Relaxed structures from a DFT study of gaseous BH(NH2); name: amidohydridoboron

They can include metastable forms and fragments. An ion may have rearranged or come apart. Learned potentials proposed many of the starting structures.

The neutral form of BH(NH2) (1 B, 3 H and 1 N atoms, doublet), relaxed in ωB97X-D3(BJ):
5
pbc="F F F"
B 0.696 -0.552 0.287
H 0.903 -1.466 -0.456
N -0.273 0.414 0.106
H -0.424 1.174 0.75
H -0.901 0.43 -0.686

The cation of BH(NH2) (1 B, 3 H and 1 N atoms, charge +1, singlet), relaxed in ωB97X-D3(BJ):
5
pbc="F F F"
B -0.594 -0.022 0.503
H -1.49 -0.054 1.26
N 0.41 0.015 -0.346
H 0.658 -0.767 -0.953
H 1.015 0.828 -0.464

The anion of BH(NH2) (1 B, 3 H and 1 N atoms, charge -1, singlet), relaxed in ωB97X-D3(BJ):
5
pbc="F F F"
B 0.778 -0.537 0.433
H 0.804 -1.387 -0.476
N -0.26 0.395 0.095
H -0.476 1.181 0.68
H -0.847 0.347 -0.733
